Relaxed structures: I41/amd Sn(100) on Fm-3m SrS(100)

6 cells of Sn(100) on 6 of SrS(100), with [001] along [01-3]; the film is strained by +1.7% and −4.0% in the plane and +1.3% along its normal. The learned potential PET-MAD placed the film on the substrate, for up to three pairs of terminations. DFT then relaxed up to 6 Å on each side of the interface, with the rest of the substrate held and the rest of the film rigid, and the same atoms of each slab alone.

The interface (S36Sn48Sr36), relaxed in r2SCAN+rVV10:
120
Lattice="4.2603 8.5205 0 -8.5205 8.5205 0 0 0 40.32" pbc="T T F"
Sr -2.126 2.133 6.599
S -4.257 4.264 6.553
S 0.004 4.264 6.553
Sr -6.387 6.393 6.599
Sr -2.126 6.393 6.599
Sr 2.134 6.393 6.599
S -8.517 8.524 6.553
S -4.257 8.524 6.553
S 0.004 8.524 6.553
Sr -6.387 10.653 6.599
Sr -2.126 10.653 6.599
S -4.257 12.784 6.553
Sr -4.255 4.264 9.541
Sr 0.005 4.264 9.541
Sr -8.516 8.524 9.541
Sr -4.255 8.524 9.541
Sr 0.005 8.524 9.541
Sr -4.255 12.785 9.541
S -2.127 2.134 9.556
S -6.387 6.395 9.556
S -2.127 6.395 9.556
S 2.133 6.395 9.556
S -6.387 10.655 9.556
S -2.127 10.655 9.556
S 0 0 12.563
Sr -2.13 2.13 12.563
S -4.26 4.26 12.563
S 0 4.26 12.563
Sr -6.39 6.39 12.563
Sr -2.13 6.39 12.563
Sr 2.13 6.39 12.563
S -4.26 8.521 12.563
S 0 8.521 12.563
Sr -6.39 10.651 12.563
Sr -2.13 10.651 12.563
S -4.26 12.781 12.563
Sr 0 0 15.575
S -2.13 2.13 15.575
Sr -4.26 4.26 15.575
Sr 0 4.26 15.575
S -6.39 6.39 15.575
S -2.13 6.39 15.575
S 2.13 6.39 15.575
Sr -4.26 8.521 15.575
Sr 0 8.521 15.575
S -6.39 10.651 15.575
S -2.13 10.651 15.575
Sr -4.26 12.781 15.575
S -4.27 4.27 18.583
S -0.002 4.26 18.584
Sr -2.125 6.39 18.585
Sr 2.126 6.388 18.584
S -4.274 8.506 18.594
S 0.001 8.517 18.588
Sr -2.128 10.644 18.58
Sr 2.131 10.647 18.578
Sr -6.393 10.653 18.583
S -4.249 12.789 18.594
Sr -2.13 14.905 18.584
S -4.247 17.025 18.587
S -2.123 2.127 21.526
S 2.145 6.385 21.545
S -6.403 10.631 21.533
S -2.123 10.661 21.523
Sr -4.22 4.22 21.565
Sr 0.005 4.256 21.596
S -2.149 6.384 21.557
Sr -0.004 8.515 21.61
Sr 4.22 8.543 21.569
Sr -4.214 8.557 21.584
Sr -4.308 12.738 21.59
S -2.127 14.891 21.733
Sn -2.129 14.727 24.482
Sn -3.085 6.304 24.792
Sn -5.317 14.874 24.807
Sn -1.408 3.298 24.906
Sn 0.029 6.167 24.882
Sn 1.479 9.031 24.932
Sn -1.749 9.166 24.912
Sn -3.445 11.8 24.919
Sn -0.283 11.927 24.942
Sn -6.619 11.968 24.888
Sn -4.987 9.054 24.959
Sn -8.093 9.235 24.973
Sn -1.38 3.42 27.814
Sn -3.173 6.225 27.781
Sn 0.047 6.234 27.785
Sn -1.702 9.047 27.804
Sn -8.1 9.069 27.823
Sn -4.9 9.067 27.815
Sn 1.456 9.074 27.814
Sn -6.702 11.938 27.801
Sn -0.308 11.924 27.805
Sn -3.526 11.963 27.794
Sn -5.233 14.757 27.773
Sn -2.076 14.777 27.79
Sn -1.297 3.61 30.759
Sn -3.213 6.035 30.756
Sn -6.267 6.45 30.759
Sn 0.123 6.45 30.759
Sn -8.183 8.876 30.756
Sn -1.793 8.876 30.756
Sn -4.847 9.29 30.759
Sn 1.543 9.29 30.759
Sn -6.763 11.716 30.756
Sn -0.373 11.716 30.756
Sn -3.427 12.13 30.759
Sn -5.343 14.556 30.756
Sn -1.423 3.232 33.727
Sn -0.003 6.072 33.727
Sn -3.085 6.425 33.724
Sn -4.973 8.913 33.727
Sn 1.417 8.913 33.727
Sn -8.055 9.266 33.724
Sn -1.665 9.266 33.724
Sn -3.553 11.753 33.727
Sn -6.635 12.106 33.724
Sn -0.245 12.106 33.724
Sn -2.133 14.593 33.727
Sn -5.215 14.946 33.724

The strained slab of I41/amd Sn(100) alone (Sn48), relaxed in r2SCAN+rVV10:
48
Lattice="4.2603 8.5205 0 -8.5205 8.5205 0 0 0 22.4" pbc="T T F"
Sn -1.415 3.225 6.829
Sn 0.004 6.065 6.829
Sn -3.107 6.397 6.826
Sn -4.967 8.906 6.829
Sn 1.424 8.906 6.829
Sn -8.077 9.238 6.826
Sn -1.687 9.237 6.826
Sn -3.545 11.746 6.829
Sn -6.656 12.078 6.826
Sn -0.265 12.077 6.826
Sn -2.126 14.586 6.829
Sn -5.237 14.918 6.826
Sn -1.352 3.511 9.725
Sn -3.169 6.111 9.723
Sn -6.321 6.352 9.725
Sn 0.069 6.351 9.725
Sn -8.139 8.952 9.723
Sn -1.748 8.951 9.723
Sn -4.901 9.192 9.725
Sn 1.489 9.191 9.726
Sn -6.719 11.792 9.723
Sn -0.329 11.791 9.723
Sn -3.481 12.033 9.725
Sn -5.299 14.632 9.723
Sn -1.301 3.596 12.682
Sn -3.217 6.021 12.679
Sn -6.271 6.436 12.682
Sn 0.12 6.436 12.682
Sn -8.187 8.862 12.679
Sn -1.797 8.862 12.679
Sn -4.851 9.276 12.682
Sn 1.54 9.276 12.682
Sn -6.767 11.702 12.679
Sn -0.377 11.702 12.679
Sn -3.431 12.116 12.682
Sn -5.347 14.542 12.679
Sn -3.089 6.411 15.647
Sn -8.059 9.252 15.647
Sn -1.669 9.252 15.647
Sn -6.639 12.092 15.647
Sn -0.248 12.092 15.647
Sn -5.219 14.932 15.647
Sn -1.426 3.218 15.65
Sn -0.006 6.058 15.65
Sn -4.977 8.899 15.65
Sn 1.414 8.899 15.65
Sn -3.557 11.739 15.65
Sn -2.137 14.579 15.65
